Relaxed structures: SnSb2Te4 on TiNBr

In the stack, the two sheets are strained by up to about 3% to share a cell.

The stack (Br24N24Sb20Sn10Te40Ti24), relaxed in r2SCAN+rVV10:
142
Lattice="8.5857 0 0 -1.3912 18.6245 0 0 0 34.1137" pbc="T T F"
Br 6.741 0.778 7.013
Br 3.047 2.329 7.011
Br 7.94 3.88 7.014
Br 4.244 5.434 7.014
Br 0.548 6.986 7.015
Br 5.445 8.535 7.016
Br 1.749 10.089 7.016
Br 6.646 11.638 7.015
Br 2.951 13.189 7.013
Br -0.746 14.745 7.013
Br 4.149 16.297 7.011
Br 0.453 17.848 7.011
Ti 2.444 0.777 8.999
Ti 7.339 2.329 9.004
Ti 3.647 3.884 9.002
Ti -0.051 5.432 9.004
Ti 4.845 6.985 9.007
Ti 1.15 8.538 9.006
Ti 6.045 10.086 9.005
Ti 2.349 11.638 9.006
Ti 7.244 13.192 9.004
Ti 3.549 14.741 9
Ti -0.147 16.295 9.003
Ti 4.751 17.85 9
N 4.294 0.002 9.359
N 0.598 1.551 9.374
N 5.494 3.109 9.373
N 1.798 4.659 9.369
N 6.69 6.207 9.38
N 2.998 7.762 9.374
N -0.695 9.313 9.38
N 4.197 10.86 9.372
N 0.504 12.416 9.378
N 5.397 13.968 9.37
N 1.701 15.515 9.365
N 6.595 17.073 9.377
N 6.739 0.776 10.108
N 3.045 2.33 10.103
N 7.938 3.881 10.109
N 4.244 5.433 10.112
N 0.55 6.985 10.108
N 5.445 8.535 10.111
N 1.75 10.089 10.113
N 6.645 11.64 10.107
N 2.951 13.191 10.108
N -0.744 14.744 10.11
N 4.15 16.295 10.102
N 0.455 17.849 10.104
Ti 0.001 0 10.476
Ti 4.891 1.552 10.46
Ti 1.2 3.106 10.467
Ti 6.091 4.656 10.479
Ti 2.396 6.21 10.468
Ti 7.291 7.76 10.479
Ti 3.598 9.312 10.473
Ti -0.096 10.865 10.479
Ti 4.798 12.414 10.466
Ti 1.105 13.969 10.471
Ti 5.994 15.519 10.471
Ti 2.303 17.072 10.453
Br 4.28 -0.002 12.44
Br 0.602 1.564 12.472
Br 5.473 3.098 12.473
Br 1.776 4.671 12.459
Br 6.692 6.206 12.485
Br 2.985 7.764 12.475
Br 7.888 9.314 12.48
Br 4.225 10.851 12.468
Br 0.511 12.42 12.484
Br 5.404 13.952 12.462
Br 1.728 15.524 12.455
Br 6.59 17.069 12.482
Te 0.255 0.167 16.037
Te 2.57 3.881 16.036
Te 6.862 3.904 16.019
Te 0.56 7.616 16.002
Te 4.86 7.63 16.008
Te 2.842 11.354 16.023
Te 7.137 11.356 16.005
Te 0.84 15.065 16.046
Te 5.145 15.097 16.039
Te 4.559 0.18 16.066
Sb 0.389 2.657 17.691
Sb 4.687 2.663 17.706
Sb 2.688 6.387 17.681
Sb 6.985 6.384 17.676
Sb 0.688 10.108 17.678
Sb 4.986 10.108 17.677
Sb 2.984 13.831 17.7
Sb 7.278 13.828 17.693
Sb 0.986 17.557 17.711
Sb 5.29 17.555 17.709
Te 2.501 1.412 19.691
Te 6.797 1.416 19.704
Te 0.504 5.138 19.687
Te 4.795 5.142 19.693
Te 2.793 8.859 19.682
Te 7.087 8.861 19.689
Te 0.8 12.58 19.687
Te 5.09 12.581 19.696
Te -1.188 16.306 19.699
Te 3.101 16.307 19.697
Sn 0.307 0.171 21.584
Sn 4.602 0.171 21.583
Sn 2.606 3.898 21.586
Sn 6.898 3.897 21.585
Sn 0.613 7.619 21.577
Sn 4.907 7.62 21.577
Sn 2.91 11.341 21.583
Sn 7.2 11.338 21.582
Sn 0.914 15.069 21.586
Sn 5.207 15.067 21.585
Te 0.421 2.655 23.484
Te 4.713 2.655 23.483
Te 2.717 6.38 23.482
Te 7.01 6.382 23.484
Te 0.721 10.104 23.482
Te 5.014 10.105 23.483
Te 3.021 13.828 23.482
Te 7.314 13.828 23.483
Te 1.026 17.554 23.482
Te 5.318 17.554 23.482
Sb 2.529 1.408 25.472
Sb 6.822 1.407 25.472
Sb 0.535 5.133 25.47
Sb 4.828 5.133 25.471
Sb 2.831 8.859 25.472
Sb 7.125 8.857 25.471
Sb 0.834 12.582 25.471
Sb 5.128 12.582 25.472
Sb -1.161 16.305 25.47
Sb 3.131 16.307 25.471
Te 0.366 0.164 27.137
Te 4.659 0.163 27.138
Te 2.662 3.89 27.137
Te 6.955 3.89 27.137
Te 0.667 7.616 27.137
Te 4.959 7.616 27.137
Te 2.965 11.34 27.138
Te 7.257 11.34 27.138
Te 0.971 15.065 27.138
Te 5.263 15.065 27.137
